Relaxed structures: P-4m2 AlInP2(100) [zincblende (110)] on Pm-3m BaSnO3(100)

3 cells of AlInP2(100) on 4 of BaSnO3(100), with [001] along [011]; the film is strained by +2.5% and −2.8% in the plane and −0.3% along its normal. The learned potential PET-MAD placed the film on the substrate, for up to three pairs of terminations. DFT then relaxed up to 6 Å on each side of the interface, with the rest of the substrate held and the rest of the film rigid, and the same atoms of each slab alone.

The interface (15 Al, 20 Ba, 15 In, 60 O, 30 P and 20 Sn atoms), relaxed in r2SCAN+rVV10:
160
Lattice="4.1233 4.1233 0 -8.2465 8.2465 0 0 0 53.76" pbc="T T F"
O 2.059 2.06 7.372
O -2.065 6.183 7.372
O 2.059 6.183 7.372
O -2.065 10.307 7.372
Ba -4.122 4.122 7.496
Ba 0.001 4.122 7.496
Ba -8.245 8.245 7.496
Ba -4.122 8.245 7.496
O 0 2.06 9.432
Sn 2.06 2.059 9.411
O -2.061 4.122 9.432
O 2.062 4.122 9.432
O -4.123 6.183 9.432
Sn -2.063 6.183 9.411
O 0 6.183 9.432
Sn 2.061 6.183 9.411
O -6.184 8.245 9.432
O -2.061 8.245 9.432
O -4.123 10.306 9.432
Sn -2.063 10.306 9.411
O -2.063 2.062 11.482
O 2.061 2.062 11.482
Ba -0.003 4.12 11.51
Ba 4.121 4.12 11.51
O -6.186 6.185 11.482
O -2.063 6.185 11.482
Ba -4.126 8.244 11.51
Ba -0.002 8.244 11.51
Sn -2.062 2.062 13.545
O 0 2.062 13.545
Sn 2.062 2.062 13.545
O -2.062 4.123 13.545
O 2.062 4.123 13.545
Sn -6.185 6.185 13.545
O -4.123 6.185 13.545
Sn -2.062 6.185 13.545
O 0 6.185 13.545
O -6.185 8.246 13.545
O -2.062 8.246 13.545
O -4.123 10.308 13.545
Ba 0 0 15.606
O -2.062 2.062 15.606
O 2.062 2.062 15.606
Ba -4.123 4.123 15.606
Ba 0 4.123 15.606
O -6.185 6.185 15.606
O -2.062 6.185 15.606
Ba -4.123 8.246 15.606
Sn -2.062 2.062 17.668
O 0 2.062 17.668
Sn 2.062 2.062 17.668
O -2.062 4.123 17.668
O 2.062 4.123 17.668
Sn -6.185 6.185 17.668
O -4.123 6.185 17.668
Sn -2.062 6.185 17.668
O 0 6.185 17.668
O -6.185 8.246 17.668
O -2.062 8.246 17.668
O -4.123 10.308 17.668
Ba 0 0 19.73
O -2.062 2.062 19.73
O 2.062 2.062 19.73
Ba -4.123 4.123 19.73
Ba 0 4.123 19.73
O -6.185 6.185 19.73
O -2.062 6.185 19.73
Ba -4.123 8.246 19.73
O -0.006 6.185 21.662
O -2.081 8.241 21.747
O -4.155 10.292 21.685
O -2.035 4.126 21.751
O 2.093 4.089 21.763
Sn -2.046 6.181 21.796
Sn 2.047 6.179 21.798
Sn -6.172 10.315 21.769
Sn -2.086 10.294 21.789
O 0.045 2.068 21.881
O -4.142 6.18 21.871
O -6.212 8.267 21.857
Ba -4.14 8.249 23.724
Ba 0.008 4.133 23.849
O 1.952 6.096 23.793
O -1.858 6.163 23.848
O -2.441 10.285 23.785
Ba -0.128 0.131 23.894
Ba 0.156 8.086 23.851
O -5.918 10.496 24.202
O -4.173 6.161 25.368
O -6.197 8.098 25.582
O -1.917 8.201 25.574
Sn -6.079 6.091 25.719
O 0.018 2.246 25.753
O -1.847 4.333 25.753
Sn -2.293 6.275 25.926
Sn -6.357 9.967 26.124
Sn -1.65 2.65 26.887
O -3.451 10.144 26.962
O 2.462 4.76 27.21
O 0.434 6.795 27.151
P -2.822 6.941 28.385
Al -3.56 9.246 28.439
Al 1.924 3.922 28.621
Al -0.497 6.404 28.568
P -5.859 9.841 28.589
P -0.448 4.005 28.694
In -4.092 5.761 30.312
In -7.037 8.482 30.431
P -2.513 10.122 30.413
P 2.873 4.671 30.642
P 0.22 7.388 30.591
In -1.425 3.033 30.75
P -3.118 6.862 32.431
P -5.825 9.576 32.43
Al -0.786 6.499 32.531
Al -3.464 9.211 32.454
Al 2.005 3.653 32.562
P -0.283 4.192 32.619
In -1.43 3.024 34.501
P 2.93 4.637 34.501
In -4.179 5.773 34.501
P 0.181 7.386 34.501
In -6.928 8.522 34.501
P -2.568 10.135 34.501
Al 2.01 3.703 36.495
P -0.318 4.121 36.495
Al -0.739 6.452 36.495
P -3.067 6.87 36.495
Al -3.488 9.201 36.495
P -5.816 9.618 36.495
In -1.43 3.024 38.488
P 2.93 4.637 38.489
In -4.179 5.773 38.488
P 0.181 7.386 38.489
In -6.928 8.522 38.488
P -2.568 10.135 38.489
Al 2.01 3.703 40.483
P -0.318 4.121 40.482
Al -0.739 6.452 40.483
P -3.067 6.87 40.482
Al -3.488 9.201 40.483
P -5.816 9.618 40.482
In -1.437 3.003 42.442
In -4.186 5.752 42.442
In -6.935 8.501 42.442
P 2.912 4.603 42.491
P 0.164 7.352 42.491
P -2.585 10.101 42.491
Al 1.998 3.68 44.531
P -0.332 4.098 44.477
Al -0.751 6.429 44.531
P -3.081 6.847 44.477
Al -3.499 9.178 44.531
P -5.83 9.596 44.477
In -1.727 2.712 46.005
In -4.476 5.461 46.005
In -7.224 8.21 46.005
P 2.797 4.486 46.609
P 0.049 7.234 46.609
P -2.7 9.983 46.609

The strained slab of P-4m2 AlInP2(100) [zincblende (110)] alone (15 Al, 15 In and 30 P atoms), relaxed in r2SCAN+rVV10:
60
Lattice="4.1233 4.1233 0 -8.2465 8.2465 0 0 0 32" pbc="T T F"
P -0.45 4.009 6.817
P -3.198 6.758 6.817
P -5.947 9.507 6.817
Al 1.678 3.387 7.522
Al -1.071 6.136 7.522
Al -3.82 8.885 7.522
In -1.468 2.991 8.936
In -4.217 5.74 8.936
In -6.965 8.489 8.936
P 2.893 4.603 9.11
P 0.144 7.352 9.11
P -2.605 10.101 9.11
P -0.4 4.061 11.024
P -3.148 6.81 11.024
P -5.897 9.558 11.024
Al 1.941 3.652 11.087
Al -0.808 6.401 11.087
Al -3.557 9.15 11.087
In -1.486 2.978 13.052
P 2.874 4.59 13.052
In -4.235 5.726 13.052
P 0.125 7.339 13.052
In -6.984 8.475 13.052
P -2.624 10.088 13.052
Al 1.954 3.657 15.046
P -0.374 4.074 15.046
Al -0.795 6.406 15.046
P -3.123 6.823 15.046
Al -3.544 9.155 15.046
P -5.872 9.572 15.046
In -1.486 2.978 17.04
P 2.874 4.59 17.04
In -4.235 5.726 17.04
P 0.125 7.339 17.04
In -6.984 8.475 17.04
P -2.624 10.088 17.04
Al 1.954 3.657 19.034
P -0.374 4.074 19.034
Al -0.795 6.406 19.034
P -3.123 6.823 19.034
Al -3.544 9.155 19.034
P -5.872 9.572 19.034
In -1.493 2.957 20.993
P 2.856 4.556 21.043
In -4.242 5.705 20.993
P 0.108 7.305 21.043
In -6.991 8.454 20.993
P -2.641 10.054 21.043
P -0.388 4.052 23.028
P -3.137 6.801 23.028
P -5.886 9.55 23.028
Al 1.942 3.634 23.082
Al -0.807 6.382 23.082
Al -3.555 9.131 23.082
In -1.783 2.666 24.557
In -4.532 5.414 24.557
In -7.28 8.163 24.557
P 2.741 4.439 25.16
P -0.008 7.188 25.16
P -2.756 9.937 25.16

The interface (15 Al, 20 Ba, 15 In, 60 O, 30 P and 20 Sn atoms), relaxed in r2SCAN+rVV10:
160
Lattice="4.1233 4.1233 0 -8.2465 8.2465 0 0 0 53.76" pbc="T T F"
O 2.059 2.06 7.332
O -2.065 6.183 7.332
O 2.059 6.183 7.332
O -2.065 10.307 7.332
Ba -4.122 4.122 7.456
Ba 0.001 4.122 7.456
Ba -8.245 8.245 7.456
Ba -4.122 8.245 7.456
O 0 2.06 9.392
Sn 2.06 2.059 9.371
O -2.061 4.122 9.392
O 2.062 4.122 9.392
O -4.123 6.183 9.392
Sn -2.063 6.183 9.371
O 0 6.183 9.392
Sn 2.061 6.183 9.371
O -6.184 8.245 9.392
O -2.061 8.245 9.392
O -4.123 10.306 9.392
Sn -2.063 10.306 9.371
O -2.063 2.062 11.441
O 2.061 2.062 11.441
O -6.186 6.185 11.441
O -2.063 6.185 11.441
Ba -0.003 4.12 11.47
Ba 4.121 4.12 11.47
Ba -4.126 8.244 11.47
Ba -0.002 8.244 11.47
Sn -2.062 2.062 13.505
O 0 2.062 13.505
Sn 2.062 2.062 13.505
O -2.062 4.123 13.505
O 2.062 4.123 13.505
Sn -6.185 6.185 13.505
O -4.123 6.185 13.505
Sn -2.062 6.185 13.505
O 0 6.185 13.505
O -6.185 8.246 13.505
O -2.062 8.246 13.505
O -4.123 10.308 13.505
Ba 0 0 15.566
O -2.062 2.062 15.566
O 2.062 2.062 15.566
Ba -4.123 4.123 15.566
Ba 0 4.123 15.566
O -6.185 6.185 15.566
O -2.062 6.185 15.566
Ba -4.123 8.246 15.566
Sn -2.062 2.062 17.628
O 0 2.062 17.628
Sn 2.062 2.062 17.628
O -2.062 4.123 17.628
O 2.062 4.123 17.628
Sn -6.185 6.185 17.628
O -4.123 6.185 17.628
Sn -2.062 6.185 17.628
O 0 6.185 17.628
O -6.185 8.246 17.628
O -2.062 8.246 17.628
O -4.123 10.308 17.628
Ba 0 0 19.69
O -2.062 2.062 19.69
O 2.062 2.062 19.69
Ba -4.123 4.123 19.69
Ba 0 4.123 19.69
O -6.185 6.185 19.69
O -2.062 6.185 19.69
Ba -4.123 8.246 19.69
O 2.064 4.111 21.636
O -0.012 6.188 21.636
Sn 2.05 6.173 21.708
O -2.06 8.255 21.701
O -4.115 10.31 21.701
O 0.008 2.051 21.793
O -2.072 4.131 21.793
O -4.121 6.197 21.835
Sn -2.053 6.202 21.76
O -6.172 8.248 21.835
Sn -6.168 10.317 21.76
Sn -2.066 10.303 21.785
Ba 0.005 4.128 23.702
O 1.875 5.998 23.695
Ba -0.04 8.269 23.799
Ba -4.101 12.329 23.799
O 2.224 2.238 23.854
O -1.885 6.347 23.854
Ba -4.097 8.273 23.861
O -2.201 10.169 23.902
O -0.065 2.079 25.41
O -2.045 4.058 25.41
O -4.07 6.192 25.536
O -6.178 8.3 25.536
Sn -2.034 2.09 25.657
Sn 1.908 2.055 25.888
Sn -2.068 6.031 25.888
Sn -6.061 6.309 25.996
O 1.971 4.218 26.12
O 0.095 6.094 26.12
O -1.961 8.295 26.361
O -4.075 10.409 26.361
In 0.578 4.702 27.944
P -4.793 7.577 28.339
P 1.158 2.301 28.361
P -1.823 5.281 28.362
In -2.269 7.753 28.445
In -4.617 10.101 28.445
P 1.797 5.92 29.948
Al -0.008 1.326 30.162
Al -2.798 4.115 30.162
P -0.974 8.713 30.329
P -3.658 11.396 30.329
Al -5.473 6.897 30.422
In 0.73 4.854 32.078
P 0.857 2.307 32.182
P -1.817 4.98 32.182
In -2.051 7.478 32.248
In -4.892 10.319 32.248
P -4.528 7.842 32.329
Al -0.018 1.357 34.205
Al -2.767 4.106 34.205
P 1.777 5.897 34.204
Al -5.516 6.854 34.205
P -0.972 8.646 34.204
P -3.721 11.395 34.204
P 0.902 2.29 36.198
In 0.666 4.801 36.198
P -1.847 5.039 36.198
In -2.083 7.55 36.198
P -4.596 7.788 36.198
In -4.832 10.298 36.198
Al -0.018 1.357 38.192
Al -2.767 4.106 38.192
P 1.777 5.897 38.191
Al -5.516 6.854 38.192
P -0.972 8.646 38.191
P -3.721 11.395 38.191
P 0.902 2.29 40.185
In 0.666 4.801 40.185
P -1.847 5.039 40.185
In -2.083 7.55 40.185
P -4.596 7.788 40.185
In -4.832 10.298 40.185
Al -0.033 1.348 42.149
Al -2.782 4.097 42.149
Al -5.53 6.846 42.149
P 1.755 5.885 42.207
P -0.994 8.633 42.207
P -3.742 11.382 42.207
P 0.923 2.299 44.119
P -1.826 5.048 44.119
P -4.575 7.797 44.119
In 0.684 4.808 44.289
In -2.065 7.557 44.289
In -4.814 10.306 44.289
Al -0.289 1.09 45.711
Al -3.038 3.839 45.711
Al -5.787 6.588 45.711
P 1.706 5.833 46.398
P -1.043 8.582 46.398
P -3.792 11.331 46.398

The strained slab of P-4m2 AlInP2(100) [zincblende (110)] alone (15 Al, 15 In and 30 P atoms), relaxed in r2SCAN+rVV10:
60
Lattice="4.1233 4.1233 0 -8.2465 8.2465 0 0 0 32" pbc="T T F"
P 0.81 2.188 6.837
P -1.939 4.937 6.837
P -4.688 7.686 6.838
In 0.418 4.545 7.426
In -2.331 7.293 7.426
In -5.08 10.042 7.426
Al 0.018 1.395 8.917
Al -2.731 4.144 8.917
Al -5.48 6.893 8.917
P 1.805 5.931 8.967
P -0.944 8.68 8.967
P -3.692 11.429 8.967
P 0.925 2.304 10.962
In 0.696 4.824 10.992
P -1.824 5.052 10.962
In -2.053 7.573 10.992
P -4.573 7.801 10.962
In -4.801 10.322 10.992
Al 0.016 1.396 12.967
Al -2.733 4.145 12.967
P 1.811 5.937 12.966
Al -5.482 6.894 12.967
P -0.938 8.686 12.966
P -3.687 11.434 12.966
P 0.936 2.329 14.96
In 0.7 4.84 14.96
P -1.813 5.078 14.96
In -2.049 7.589 14.96
P -4.561 7.827 14.96
In -4.798 10.338 14.96
Al 0.016 1.396 16.955
Al -2.733 4.145 16.955
P 1.811 5.937 16.954
Al -5.482 6.894 16.955
P -0.938 8.686 16.954
P -3.687 11.434 16.954
P 0.936 2.329 18.948
In 0.7 4.84 18.948
P -1.813 5.078 18.948
In -2.049 7.589 18.948
P -4.561 7.827 18.948
In -4.798 10.338 18.948
Al 0.001 1.387 20.912
Al -2.748 4.136 20.912
Al -5.496 6.885 20.912
P 1.789 5.924 20.97
P -0.96 8.673 20.97
P -3.708 11.422 20.97
P 0.957 2.338 22.881
P -1.792 5.087 22.881
P -4.541 7.836 22.881
In 0.718 4.847 23.051
In -2.031 7.596 23.051
In -4.78 10.345 23.051
Al -0.255 1.129 24.474
Al -3.004 3.878 24.474
Al -5.753 6.627 24.474
P 1.74 5.872 25.161
P -1.009 8.621 25.161
P -3.758 11.37 25.161

The interface (15 Al, 20 Ba, 15 In, 60 O, 30 P and 20 Sn atoms), relaxed in r2SCAN+rVV10:
160
Lattice="4.1233 4.1233 0 -8.2465 8.2465 0 0 0 53.76" pbc="T T F"
O -0.001 2.059 7.034
O -2.059 4.122 7.034
O 2.064 4.122 7.034
O -4.124 6.182 7.034
O -0.001 6.182 7.034
O -6.182 8.245 7.034
O -2.059 8.245 7.034
O -4.124 10.306 7.034
Sn 2.06 2.06 7.053
Sn -2.063 6.184 7.053
Sn 2.06 6.184 7.053
Sn -2.063 10.307 7.053
Ba -0.002 4.12 9.025
Ba -4.125 8.243 9.025
Ba -0.002 8.243 9.025
Ba -4.125 12.366 9.025
O 2.062 2.061 9.079
O -2.062 6.184 9.079
O 2.062 6.184 9.079
O -2.062 10.307 9.079
O 0.001 2.061 11.135
O -2.059 4.122 11.136
O 2.064 4.122 11.136
O -4.122 6.184 11.135
Sn -2.061 6.183 11.141
O 0.001 6.184 11.135
Sn 2.062 6.183 11.141
O -6.183 8.245 11.136
O -2.059 8.245 11.136
Sn -6.184 10.306 11.141
O -4.123 10.308 11.135
Sn -2.061 10.306 11.141
Ba 0 0 13.195
O -2.062 2.062 13.195
O 2.062 2.062 13.195
Ba -4.123 4.123 13.195
Ba 0 4.123 13.195
O -6.185 6.185 13.195
O -2.062 6.185 13.195
Ba -4.123 8.246 13.195
Sn -2.062 2.062 15.257
O 0 2.062 15.257
Sn 2.062 2.062 15.257
O -2.062 4.123 15.257
O 2.062 4.123 15.257
Sn -6.185 6.185 15.257
O -4.123 6.185 15.257
Sn -2.062 6.185 15.257
O 0 6.185 15.257
O -6.185 8.246 15.257
O -2.062 8.246 15.257
O -4.123 10.308 15.257
Ba 0 0 17.319
O -2.062 2.062 17.319
O 2.062 2.062 17.319
Ba -4.123 4.123 17.319
Ba 0 4.123 17.319
O -6.185 6.185 17.319
O -2.062 6.185 17.319
Ba -4.123 8.246 17.319
Sn -2.062 2.062 19.38
O 0 2.062 19.38
Sn 2.062 2.062 19.38
O -2.062 4.123 19.38
O 2.062 4.123 19.38
Sn -6.185 6.185 19.38
O -4.123 6.185 19.38
Sn -2.062 6.185 19.38
O 0 6.185 19.38
O -6.185 8.246 19.38
O -2.062 8.246 19.38
O -4.123 10.308 19.38
Ba -0.003 4.125 21.433
O 2.019 6.194 21.413
Ba -8.211 8.218 21.433
Ba -0.037 8.277 21.443
O -2.074 10.283 21.41
O 2.016 2.16 21.458
O -1.961 6.115 21.49
Ba -4.106 8.243 21.459
O -6.179 8.256 23.349
Sn -2.062 2.067 23.403
O -4.114 6.156 23.365
O -4.112 10.323 23.431
Sn -6.171 6.203 23.487
O -2.043 8.247 23.47
Sn -6.173 10.309 23.521
O -0.05 2.075 23.551
Sn -2.063 6.173 23.588
O -2.042 4.055 23.701
O 2.068 4.192 23.66
O 0.065 6.195 23.736
O -6.114 6.252 25.498
Ba -8.135 8.23 25.534
Ba -4.114 8.287 25.54
O -6.181 10.215 25.491
O -2.237 6.239 25.559
Ba -0.145 8.366 25.572
Ba 0.088 4.001 25.762
O -1.2 2.056 26.783
Al 2.503 5.733 28.402
P 0.143 6.159 28.422
P 2.937 3.349 28.461
P -2.543 8.873 28.507
Al -3.225 10.993 29.185
Al -0.456 8.197 29.266
In 1.852 2.396 30.53
P -0.657 2.534 30.485
In -0.784 5.041 30.509
In -3.622 7.804 30.585
P -3.31 5.317 30.744
P -6.111 8.116 30.709
Al -1.526 1.666 32.566
P 2.973 3.437 32.591
P 0.245 6.157 32.584
P -2.513 8.922 32.604
Al -4.303 4.361 32.678
Al -7.066 7.135 32.661
In 1.895 2.334 34.612
P -0.618 2.572 34.612
In -0.854 5.083 34.612
P -3.367 5.321 34.612
In -3.603 7.832 34.612
P -6.116 8.07 34.612
Al -1.538 1.639 36.607
P 3.006 3.431 36.606
Al -4.287 4.388 36.607
P 0.257 6.18 36.606
Al -7.036 7.136 36.607
P -2.492 8.928 36.606
In 1.895 2.334 38.6
P -0.618 2.572 38.6
In -0.854 5.083 38.6
P -3.367 5.321 38.6
In -3.603 7.832 38.6
P -6.116 8.07 38.6
Al -1.538 1.639 40.594
P 3.006 3.431 40.594
Al -4.287 4.388 40.594
P 0.257 6.18 40.594
Al -7.036 7.136 40.594
P -2.492 8.928 40.594
In 1.887 2.313 42.553
P -0.635 2.538 42.603
In -0.861 5.062 42.553
P -3.384 5.287 42.603
In -3.61 7.811 42.553
P -6.133 8.036 42.603
Al -1.55 1.616 44.642
P 2.992 3.409 44.588
Al -4.298 4.364 44.642
P 0.243 6.157 44.588
Al -7.047 7.113 44.642
P -2.506 8.906 44.588
In 1.598 2.022 46.117
In -1.151 4.771 46.117
In -3.9 7.52 46.117
P -0.75 2.421 46.721
P -3.499 5.17 46.721
P -6.248 7.919 46.721
